Relaxed structures from a DFT study of O on C's site in SiC (P63mc)

They can include metastable forms and reference structures, such as a clean host or a free molecule. Learned potentials proposed many of the starting structures, and made any amorphous part.

A periodic cell (C199OSi200, charge +1, net moment 1 μB), relaxed in DD-r2SCAN (15.1% exact exchange):
400
Lattice="15.3472 0 0 -7.6736 13.2911 0 0 0 20.0951" pbc="T T T"
Si 9.211 -0.001 -0.001
Si -1.532 2.657 -0.001
Si 1.538 7.973 -0.001
Si 3.073 10.63 0.002
Si 6.154 10.624 0.011
Si 4.608 13.289 0.002
C 6.14 0 1.882
C 9.209 -0.001 1.884
C -1.532 2.654 1.885
C 1.536 2.656 1.883
C 4.605 2.658 1.883
C 7.675 2.657 1.882
C 10.746 2.652 1.882
C -3.064 5.311 1.882
C 0.004 5.314 1.883
C 3.072 5.316 1.883
C 6.143 5.317 1.883
C 9.216 5.307 1.878
C -4.593 7.968 1.88
C -1.527 7.972 1.882
C 1.54 7.975 1.885
C 4.608 7.976 1.886
C 7.689 7.96 1.883
C -6.118 10.627 1.883
C -3.057 10.631 1.878
C 0.006 10.634 1.882
C 3.078 10.633 1.888
C 6.175 10.612 1.943
C -7.673 13.287 1.886
C -4.603 13.287 1.883
C 4.609 13.284 1.888
Si 7.732 9.713 2.439
Si 0.002 1.773 2.512
Si 3.07 1.772 2.508
Si 6.14 1.772 2.51
Si 9.209 1.771 2.512
Si 12.279 1.771 2.514
Si -1.529 4.426 2.512
Si 1.537 4.429 2.511
Si 4.605 4.43 2.508
Si 7.677 4.427 2.508
Si 10.751 4.422 2.509
Si -3.055 7.081 2.509
Si 0.006 7.086 2.512
Si 3.07 7.087 2.512
Si 6.138 7.087 2.498
Si 9.232 7.068 2.501
Si -4.574 9.737 2.501
Si -1.523 9.744 2.509
Si 1.537 9.746 2.514
Si 4.601 9.742 2.523
Si -6.138 12.407 2.498
Si -3.065 12.404 2.508
Si 0.001 12.405 2.512
Si 3.068 12.406 2.515
Si 6.142 12.41 2.523
O 8.04 9.535 4.225
C 0.001 1.766 4.403
C 3.064 1.764 4.399
C 6.136 1.774 4.401
C 9.204 1.777 4.403
C 12.269 1.786 4.404
C -1.528 4.426 4.402
C 1.539 4.428 4.402
C 4.608 4.44 4.399
C 7.675 4.435 4.399
C 10.75 4.427 4.399
C -3.055 7.08 4.399
C 0.007 7.085 4.402
C 3.076 7.091 4.403
C 6.158 7.131 4.389
C 9.237 7.065 4.395
C -4.569 9.734 4.395
C -1.528 9.743 4.399
C 1.519 9.748 4.404
C 4.554 9.747 4.408
C -6.165 12.367 4.389
C -3.073 12.401 4.399
C -0.007 12.407 4.403
C 3.057 12.412 4.406
C 6.114 12.448 4.408
Si 6.135 0.003 5.023
Si 9.197 0.007 5.027
Si 12.25 0.025 5.035
Si 15.337 0.001 5.031
Si 1.533 2.658 5.024
Si 4.603 2.659 5.022
Si 7.669 2.66 5.023
Si 10.738 2.662 5.026
Si 13.811 2.657 5.026
Si -3.061 5.309 5.024
Si 0.004 5.314 5.024
Si 3.069 5.318 5.024
Si 6.145 5.323 5.021
Si 9.22 5.296 5.024
Si 7.721 7.903 5.011
Si -4.577 7.959 5.025
Si -1.524 7.971 5.024
Si 1.535 7.976 5.026
Si 4.598 7.983 5.031
Si -6.053 10.627 5.011
Si -3.046 10.633 5.024
Si -0.006 10.635 5.026
Si 3.033 10.645 5.035
Si -4.606 13.283 5.021
Si 5.922 10.758 5.132
C 6.132 0.002 6.906
C 9.199 0.005 6.911
C 12.263 0.011 6.917
C 1.532 2.658 6.907
C 4.599 2.661 6.905
C 7.668 2.664 6.906
C 10.736 2.665 6.909
C 13.81 2.658 6.908
C -3.069 5.316 6.906
C 0 5.317 6.907
C 3.068 5.319 6.907
C 6.137 5.327 6.9
C 9.207 5.321 6.904
C -4.601 7.973 6.904
C -1.534 7.974 6.906
C 1.533 7.977 6.908
C 4.602 7.981 6.907
C 7.675 8.006 6.868
C -3.074 10.632 6.904
C -0.009 10.636 6.909
C 3.053 10.64 6.917
C 9.182 10.615 6.868
C -4.614 13.288 6.9
C 7.667 13.29 6.907
C 6.102 10.654 6.965
Si 1.528 0.889 7.537
Si 4.599 0.888 7.534
Si 7.665 0.891 7.538
Si 10.73 0.896 7.545
Si 13.803 0.89 7.543
Si -0.003 3.545 7.538
Si 3.065 3.547 7.537
Si 6.135 3.548 7.534
Si 9.203 3.547 7.539
Si 12.275 3.545 7.539
Si -1.534 6.202 7.537
Si 1.532 6.204 7.538
Si 4.599 6.207 7.537
Si 7.672 6.207 7.524
Si 10.746 6.2 7.537
Si -3.065 8.86 7.537
Si -0.002 8.863 7.539
Si 3.061 8.867 7.543
Si 6.128 8.87 7.537
Si 9.215 8.857 7.533
Si -4.609 11.518 7.524
Si -1.54 11.523 7.54
Si 1.52 11.525 7.545
Si 7.66 11.524 7.537
Si 4.569 11.539 7.568
C 1.529 0.887 9.424
C 4.598 0.887 9.422
C 7.667 0.89 9.427
C 10.734 0.892 9.432
C 13.807 0.887 9.43
C -0.003 3.545 9.427
C 3.066 3.547 9.425
C 6.135 3.549 9.422
C 9.203 3.549 9.426
C 12.274 3.546 9.427
C -1.537 6.204 9.426
C 1.532 6.205 9.427
C 4.6 6.207 9.424
C 7.671 6.213 9.413
C 10.742 6.204 9.424
C -3.071 8.861 9.424
C -0.003 8.863 9.427
C 3.066 8.865 9.43
C 6.137 8.863 9.422
C 9.205 8.863 9.417
C -4.615 11.516 9.413
C -1.542 11.521 9.426
C 1.525 11.523 9.432
C 4.586 11.529 9.448
C 7.67 11.52 9.422
Si 3.063 0.001 10.043
Si 6.133 0.003 10.048
Si 15.343 0.002 10.049
Si 1.531 2.66 10.048
Si 4.6 2.661 10.046
Si 7.669 2.662 10.048
Si -3.07 5.317 10.048
Si -0.002 5.318 10.049
Si 3.066 5.319 10.048
Si 6.135 5.321 10.043
Si 9.206 5.321 10.044
Si -4.605 7.975 10.046
Si -1.536 7.975 10.048
Si 4.6 7.977 10.049
Si 7.67 7.979 10.047
Si -3.075 10.633 10.044
Si 6.13 10.638 10.048
Si 9.202 10.634 10.047
Si 9.201 0.004 10.053
Si 12.268 0.008 10.059
Si 10.738 2.663 10.051
Si 13.809 2.66 10.05
Si 1.531 7.977 10.05
Si -0.007 10.635 10.051
Si 3.058 10.637 10.059
C 3.066 -0.001 11.927
C 6.136 0.001 11.931
C 9.205 0.002 11.935
C 12.274 0.005 11.939
C 15.344 0 11.931
C 1.533 2.659 11.931
C 4.602 2.659 11.929
C 7.671 2.66 11.931
C 10.74 2.661 11.933
C 13.81 2.659 11.933
C -3.071 5.318 11.931
C -0.002 5.317 11.931
C 3.068 5.318 11.93
C 6.138 5.32 11.927
C 9.205 5.32 11.928
C -1.537 7.976 11.931
C 1.533 7.976 11.933
C 4.603 7.977 11.931
C 7.672 7.977 11.928
C 10.74 7.976 11.928
C -3.074 10.634 11.928
C -0.004 10.634 11.933
C 3.064 10.634 11.939
C 6.136 10.635 11.931
C 9.205 10.633 11.928
Si -0.002 1.773 12.561
Si 3.068 1.773 12.557
Si 6.137 1.774 12.559
Si 9.206 1.774 12.561
Si 12.275 1.775 12.565
Si -1.536 4.431 12.561
Si 1.533 4.431 12.56
Si 4.603 4.432 12.557
Si 7.672 4.432 12.558
Si 10.741 4.433 12.559
Si -3.071 7.089 12.559
Si -0.002 7.089 12.561
Si 3.068 7.09 12.561
Si 6.137 7.09 12.559
Si 9.206 7.09 12.558
Si -4.606 9.748 12.558
Si -1.538 9.748 12.559
Si 1.531 9.747 12.565
Si 4.601 9.749 12.562
Si 7.671 9.749 12.559
Si -6.141 12.406 12.559
Si -3.072 12.406 12.558
Si -0.003 12.406 12.561
Si 3.066 12.407 12.565
Si 6.136 12.407 12.562
C 3.069 1.772 14.448
C 6.138 1.773 14.449
C 1.535 4.43 14.45
C 4.604 4.431 14.448
C 7.673 4.431 14.448
C 10.742 4.431 14.449
C -3.07 7.089 14.449
C 6.139 7.089 14.449
C 9.208 7.089 14.448
C -4.605 9.747 14.448
C -1.536 9.747 14.449
C 7.673 9.747 14.45
C -6.139 12.405 14.449
C -3.07 12.405 14.448
C 0 1.772 14.451
C 9.208 1.773 14.451
C 12.277 1.772 14.454
C -1.535 4.43 14.45
C 0 7.089 14.45
C 3.07 7.089 14.451
C 1.534 9.747 14.454
C 4.604 9.747 14.452
C -0.001 12.405 14.451
C 3.069 12.406 14.454
C 6.138 12.405 14.452
Si 0 0 15.071
Si 3.069 0 15.069
Si 6.138 0.001 15.069
Si 9.207 0.001 15.072
Si 12.277 -0.001 15.074
Si -1.535 2.658 15.071
Si 1.535 2.658 15.069
Si 4.604 2.658 15.069
Si 7.673 2.659 15.069
Si 10.742 2.659 15.071
Si -3.069 5.316 15.069
Si 0 5.316 15.07
Si 3.07 5.316 15.069
Si 6.139 5.316 15.069
Si 9.208 5.316 15.068
Si -4.604 7.974 15.068
Si -1.534 7.975 15.069
Si 1.535 7.975 15.071
Si 4.605 7.975 15.071
Si 7.674 7.975 15.069
Si -6.139 10.633 15.069
Si -3.069 10.633 15.068
Si -0.001 10.633 15.071
Si 3.07 10.634 15.074
Si 6.139 10.633 15.072
C 3.071 0 16.954
C 6.14 0 16.954
C 9.21 -0.001 16.957
C -1.533 2.657 16.956
C 1.536 2.657 16.955
C 4.605 2.658 16.954
C 7.674 2.658 16.954
C 10.745 2.656 16.956
C -3.067 5.315 16.954
C 0.002 5.315 16.955
C 3.071 5.316 16.955
C 6.14 5.316 16.954
C 9.21 5.315 16.954
C -4.601 7.973 16.953
C -1.532 7.974 16.954
C 1.537 7.974 16.956
C 4.607 7.974 16.957
C 7.675 7.973 16.956
C -6.137 10.632 16.956
C -3.067 10.632 16.954
C 0.002 10.632 16.956
C 3.074 10.633 16.961
C 6.142 10.631 16.959
C -7.672 13.289 16.957
C 4.606 13.288 16.961
Si 1.536 0.886 17.582
Si 4.606 0.886 17.581
Si 7.675 0.885 17.582
Si 10.745 0.884 17.584
Si 13.814 0.885 17.584
Si 0.002 3.543 17.582
Si 3.071 3.544 17.581
Si 6.14 3.543 17.581
Si 9.21 3.542 17.58
Si 12.28 3.543 17.582
Si -1.532 6.201 17.581
Si 1.536 6.202 17.582
Si 4.605 6.201 17.582
Si 7.676 6.199 17.578
Si 10.746 6.2 17.579
Si -3.066 8.859 17.579
Si 0.002 8.86 17.582
Si 3.071 8.86 17.584
Si 6.141 8.86 17.583
Si 9.213 8.858 17.577
Si -4.6 11.519 17.578
Si -1.532 11.519 17.58
Si 1.537 11.519 17.584
Si 4.61 11.516 17.59
Si 7.676 11.517 17.583
C 1.537 0.884 19.474
C 4.606 0.885 19.473
C 7.676 0.885 19.473
C 10.747 0.882 19.475
C 13.815 0.883 19.476
C 0.002 3.542 19.474
C 3.071 3.543 19.473
C 6.141 3.543 19.473
C 9.211 3.54 19.472
C 12.281 3.541 19.473
C -1.531 6.201 19.473
C 1.537 6.202 19.474
C 4.607 6.202 19.474
C 7.678 6.197 19.472
C 10.747 6.199 19.471
C -3.064 8.859 19.471
C 0.004 8.86 19.473
C 3.073 8.86 19.476
C 6.145 8.857 19.481
C 9.215 8.857 19.471
C -4.597 11.518 19.472
C -1.529 11.519 19.472
C 1.541 11.518 19.475
C 4.617 11.511 19.491
C 7.68 11.515 19.481
Si 0.002 0.001 20.092
Si 3.073 0 20.09
Si 6.142 0 20.092
Si 1.536 2.658 20.092
Si 4.605 2.658 20.092
Si 7.676 2.656 20.092
Si 10.746 2.654 20.092
Si -3.064 5.312 20.091
Si 0.003 5.315 20.093
Si 3.071 5.315 20.092
Si 6.14 5.313 20.09
Si 9.215 5.309 20.088
Si -4.595 7.969 20.086
Si -1.529 7.972 20.091
Si 4.604 7.973 20.092
Si 7.682 7.965 20.078
Si -6.127 10.63 20.078
Si -3.06 10.631 20.088
Si 0.005 10.632 20.092

A periodic cell (C199OSi200), relaxed in DD-r2SCAN (15.1% exact exchange):
400
Lattice="15.3472 0 0 -7.6736 13.2911 0 0 0 20.0951" pbc="T T T"
Si 9.203 0.002 0
Si 12.272 0.003 -0.002
Si 7.67 2.66 0.001
Si 10.739 2.661 0.001
Si 13.807 2.662 -0.002
Si -0.004 5.321 0.001
Si 3.068 5.318 -0.001
Si 6.137 5.318 0
Si 9.205 5.319 0.001
Si 12.274 5.32 0
Si -1.539 7.981 0.005
Si 1.532 7.976 0.002
Si 4.602 7.976 -0.001
Si -0.008 10.634 0.005
Si 3.064 10.634 0.001
C 3.052 0.014 1.863
C 6.139 0.007 1.868
C 9.201 0.001 1.885
C 12.269 0.003 1.883
C 15.336 0.007 1.877
C 1.525 2.667 1.878
C 4.602 2.66 1.882
C 7.669 2.66 1.887
C 10.737 2.661 1.885
C 13.805 2.664 1.883
C -3.074 5.322 1.885
C -0.006 5.325 1.885
C 3.068 5.318 1.883
C 6.137 5.317 1.884
C 9.205 5.32 1.887
C -1.542 7.987 1.895
C 1.531 7.977 1.885
C 4.602 7.975 1.883
C 7.671 7.976 1.882
C 10.737 7.972 1.868
C -3.086 10.643 1.876
C -0.014 10.633 1.895
C 3.059 10.634 1.885
C 6.126 10.637 1.878
C 9.187 10.641 1.863
Si -0.008 1.779 2.508
Si 3.06 1.785 2.501
Si 6.135 1.771 2.515
Si 9.204 1.773 2.515
Si 12.272 1.776 2.512
Si -1.54 4.437 2.513
Si 1.529 4.438 2.51
Si 4.603 4.432 2.512
Si 7.672 4.431 2.516
Si 10.74 4.434 2.515
Si -3.075 7.095 2.514
Si -0.005 7.096 2.517
Si 3.068 7.09 2.512
Si 6.137 7.089 2.512
Si 9.208 7.093 2.515
Si -4.635 9.743 2.47
Si 1.526 9.747 2.517
Si 4.595 9.748 2.51
Si 7.658 9.749 2.501
Si -1.557 9.759 2.526
Si -6.151 12.412 2.497
Si -3.082 12.434 2.47
Si -0.008 12.407 2.514
Si 3.062 12.406 2.513
Si 6.129 12.409 2.508
C -4.66 9.744 4.336
C -3.095 12.454 4.336
C -0.009 1.781 4.399
C 3.056 1.794 4.389
C 6.135 1.759 4.411
C 9.205 1.77 4.405
C 12.272 1.776 4.402
C -1.538 4.439 4.403
C 1.53 4.443 4.399
C 4.607 4.428 4.403
C 7.677 4.429 4.407
C 10.743 4.434 4.405
C -3.071 7.099 4.405
C -0.006 7.104 4.406
C 3.072 7.087 4.402
C 6.142 7.087 4.403
C 9.218 7.099 4.411
C 1.519 9.745 4.406
C 4.591 9.745 4.399
C 7.648 9.748 4.389
C -6.156 12.415 4.389
C -0.01 12.401 4.405
C 3.061 12.404 4.403
C 6.127 12.408 4.399
C -1.597 9.783 4.456
Si -3.189 10.702 4.877
Si 3.045 0.031 4.999
Si 12.267 0.003 5.023
Si 15.331 0.009 5.019
Si 1.524 2.673 5.019
Si 4.603 2.654 5.023
Si 7.669 2.651 5.027
Si 10.738 2.661 5.024
Si 13.805 2.666 5.023
Si -3.071 5.325 5.026
Si -0.004 5.326 5.026
Si 3.072 5.315 5.023
Si 6.142 5.314 5.025
Si 9.212 5.324 5.027
Si -4.591 8.002 5.031
Si -1.543 7.983 5.042
Si 1.538 7.973 5.027
Si 4.607 7.973 5.023
Si 7.676 7.978 5.023
Si -0.011 10.636 5.042
Si 3.059 10.631 5.026
Si 6.121 10.635 5.019
Si 9.169 10.639 4.999
Si -1.552 13.266 5.031
Si 1.526 13.288 5.026
O -3.577 10.926 6.482
C 12.266 0.002 6.908
C 15.326 0.012 6.903
C 3.021 0.057 6.888
C 4.61 2.636 6.907
C 7.666 2.633 6.911
C 1.525 2.675 6.903
C 10.74 2.66 6.908
C 13.805 2.667 6.908
C -3.062 5.327 6.91
C 0.012 5.31 6.909
C 3.084 5.304 6.907
C 6.15 5.31 6.908
C 9.227 5.336 6.911
C -1.475 7.938 6.914
C 1.571 7.954 6.91
C 4.623 7.968 6.907
C 7.696 7.981 6.907
C -4.519 8.074 6.923
C 0.062 10.599 6.914
C 3.081 10.626 6.909
C 6.12 10.633 6.903
C 9.135 10.646 6.888
C -1.578 13.168 6.923
C 1.529 13.28 6.91
Si 7.646 0.833 7.538
Si 1.504 0.917 7.531
Si 4.599 0.853 7.534
Si 10.732 0.887 7.537
Si 13.797 0.895 7.534
Si -0.003 3.549 7.536
Si 3.076 3.533 7.534
Si 6.141 3.533 7.535
Si 9.209 3.544 7.537
Si 12.272 3.553 7.537
Si -1.517 6.19 7.543
Si 1.552 6.188 7.538
Si 4.616 6.196 7.535
Si 7.685 6.207 7.535
Si 10.775 6.252 7.538
Si 0.047 8.834 7.539
Si 3.091 8.853 7.538
Si 6.152 8.861 7.534
Si 9.234 8.882 7.534
Si 1.554 11.51 7.543
Si 4.598 11.519 7.536
Si 7.631 11.53 7.531
Si -4.747 11.601 7.454
Si -2.876 8.934 7.635
Si -1.501 11.316 7.635
C -4.575 11.502 9.347
C 1.535 0.883 9.421
C 4.613 0.875 9.424
C 7.674 0.877 9.428
C 10.742 0.885 9.427
C 13.811 0.887 9.425
C 0.003 3.54 9.427
C 3.075 3.536 9.425
C 6.142 3.539 9.425
C 9.21 3.543 9.426
C 12.278 3.546 9.427
C -1.522 6.194 9.433
C 1.545 6.194 9.429
C 4.612 6.198 9.426
C 7.68 6.202 9.425
C 10.752 6.206 9.428
C 0.016 8.852 9.434
C 3.082 8.856 9.429
C 6.148 8.86 9.425
C 9.222 8.859 9.424
C 1.549 11.512 9.433
C 4.61 11.518 9.427
C 7.677 11.52 9.421
C -3.046 8.836 9.495
C -1.501 11.512 9.495
Si -0.001 0.001 10.045
Si 12.278 0 10.047
Si -1.534 2.659 10.047
Si 1.538 2.654 10.047
Si 4.61 2.65 10.044
Si 7.677 2.652 10.044
Si 10.744 2.658 10.047
Si -3.063 5.317 10.05
Si 3.078 5.31 10.047
Si 6.146 5.312 10.045
Si 9.215 5.317 10.044
Si 4.615 7.97 10.047
Si 7.683 7.974 10.044
Si -6.126 10.629 10.025
Si 6.144 10.632 10.047
Si -4.595 13.282 10.025
Si 1.537 13.285 10.05
Si 0.01 5.31 10.052
Si -4.595 7.968 10.062
Si -1.511 7.958 10.074
Si 1.549 7.966 10.052
Si -3.049 10.621 10.054
Si 0.026 10.621 10.074
Si 3.08 10.628 10.052
Si -1.524 13.286 10.062
C 0.001 -0.001 11.928
C 6.142 0.001 11.943
C 12.279 -0.001 11.931
C -1.533 2.658 11.931
C 1.538 2.655 11.93
C 4.608 2.654 11.929
C 7.677 2.655 11.93
C 10.745 2.657 11.932
C -3.065 5.316 11.934
C 0.007 5.313 11.936
C 3.076 5.312 11.932
C 6.144 5.313 11.93
C 9.213 5.315 11.93
C -4.603 7.972 11.943
C 1.544 7.969 11.937
C 4.611 7.971 11.932
C 7.68 7.973 11.929
C -6.129 10.635 11.915
C -3.072 10.634 11.939
C 3.076 10.629 11.936
C 6.143 10.632 11.93
C -4.601 13.281 11.915
C 1.537 13.288 11.934
C -1.521 7.968 11.951
C 0.013 10.624 11.951
Si 0.002 1.771 12.558
Si 3.073 1.766 12.551
Si 6.143 1.771 12.563
Si 9.211 1.77 12.56
Si 12.279 1.771 12.56
Si -1.531 4.429 12.561
Si 1.541 4.427 12.561
Si 4.609 4.426 12.558
Si 7.679 4.428 12.557
Si 10.746 4.429 12.56
Si -3.065 7.087 12.566
Si 0.011 7.083 12.571
Si 3.078 7.084 12.562
Si 6.145 7.086 12.558
Si 9.211 7.086 12.563
Si -4.602 9.746 12.562
Si -1.53 9.744 12.566
Si 1.545 9.74 12.571
Si 4.61 9.744 12.561
Si 7.68 9.747 12.551
Si -6.136 12.404 12.551
Si -3.067 12.404 12.562
Si 0.004 12.402 12.566
Si 3.072 12.402 12.561
Si 6.14 12.404 12.558
C 0 1.772 14.447
C 3.071 1.769 14.444
C 12.278 1.772 14.45
C 4.607 4.429 14.449
C 7.676 4.429 14.448
C 6.141 7.087 14.449
C 7.677 9.747 14.444
C -6.138 12.405 14.443
C 6.139 12.405 14.447
C 6.141 1.773 14.452
C 9.21 1.771 14.451
C -1.533 4.43 14.451
C 1.538 4.429 14.451
C 10.745 4.43 14.451
C -3.067 7.088 14.455
C 0.005 7.086 14.458
C 3.073 7.086 14.452
C 9.209 7.087 14.452
C -4.605 9.747 14.451
C -1.534 9.747 14.455
C 1.539 9.743 14.458
C 4.607 9.745 14.451
C -3.07 12.406 14.451
C 0.002 12.404 14.455
C 3.071 12.403 14.451
Si 0 0 15.066
Si 3.069 0 15.067
Si 6.14 0 15.071
Si 9.21 -0.001 15.072
Si 12.278 0 15.07
Si -1.534 2.658 15.07
Si 1.536 2.657 15.067
Si 4.605 2.657 15.068
Si 7.675 2.658 15.071
Si 10.744 2.658 15.071
Si -3.068 5.316 15.072
Si 0.002 5.315 15.074
Si 3.072 5.315 15.071
Si 6.141 5.315 15.069
Si 9.209 5.315 15.071
Si -4.604 7.974 15.071
Si -1.532 7.974 15.074
Si 1.539 7.972 15.077
Si 4.607 7.973 15.071
Si 7.675 7.974 15.068
Si -6.139 10.633 15.067
Si -3.07 10.633 15.071
Si 0.002 10.631 15.074
Si 3.072 10.632 15.074
Si 6.141 10.632 15.067
C 15.344 0.002 16.949
C 3.066 0.002 16.951
C 6.138 0.001 16.954
C 9.208 0 16.956
C 12.276 0.001 16.954
C -1.536 2.66 16.954
C 1.533 2.66 16.952
C 4.602 2.659 16.952
C 7.673 2.659 16.954
C 10.742 2.659 16.956
C -3.07 5.317 16.956
C -0.001 5.317 16.958
C 3.069 5.317 16.955
C 6.138 5.317 16.954
C 9.207 5.316 16.954
C -4.605 7.975 16.954
C -1.535 7.976 16.957
C 1.535 7.975 16.96
C 4.604 7.975 16.955
C 7.672 7.976 16.952
C -3.071 10.634 16.954
C -0.001 10.633 16.957
C 3.068 10.633 16.958
C 6.137 10.633 16.952
C 9.205 10.635 16.951
Si 1.53 0.889 17.577
Si 4.602 0.888 17.579
Si 7.673 0.888 17.581
Si 10.741 0.887 17.584
Si 13.809 0.888 17.581
Si -0.002 3.546 17.582
Si 3.068 3.545 17.582
Si 6.138 3.545 17.582
Si 9.207 3.545 17.584
Si 12.276 3.546 17.584
Si -1.536 6.205 17.586
Si 1.534 6.203 17.586
Si 4.604 6.203 17.583
Si 7.673 6.203 17.582
Si 10.741 6.202 17.581
Si -3.071 8.862 17.582
Si -0.001 8.861 17.587
Si 3.069 8.861 17.586
Si 6.138 8.862 17.582
Si 9.206 8.862 17.579
Si -4.607 11.521 17.578
Si -1.536 11.52 17.582
Si 1.532 11.519 17.586
Si 4.602 11.52 17.582
Si 7.669 11.522 17.577
C 1.525 0.892 19.465
C 4.6 0.889 19.468
C 7.672 0.89 19.47
C 10.738 0.888 19.474
C 13.805 0.89 19.471
C -0.006 3.549 19.472
C 3.066 3.546 19.472
C 6.136 3.546 19.472
C 9.205 3.546 19.475
C 12.273 3.548 19.474
C -1.539 6.208 19.478
C 1.532 6.204 19.475
C 4.602 6.204 19.474
C 7.671 6.204 19.472
C 10.739 6.202 19.47
C -3.073 8.863 19.471
C -0.003 8.863 19.478
C 3.067 8.862 19.475
C 6.136 8.863 19.472
C 9.204 8.863 19.468
C -4.611 11.523 19.466
C -1.539 11.521 19.471
C 1.528 11.52 19.478
C 4.597 11.522 19.472
C 7.664 11.524 19.465
Si 3.059 0.007 20.079
Si 6.138 0.005 20.084
Si 15.339 0.005 20.088
Si 1.528 2.663 20.09
Si 4.602 2.66 20.092
Si 7.671 7.976 20.092
Si 10.738 7.973 20.084
Si -3.076 10.637 20.086
Si 6.131 10.636 20.09
Si 9.197 10.638 20.079
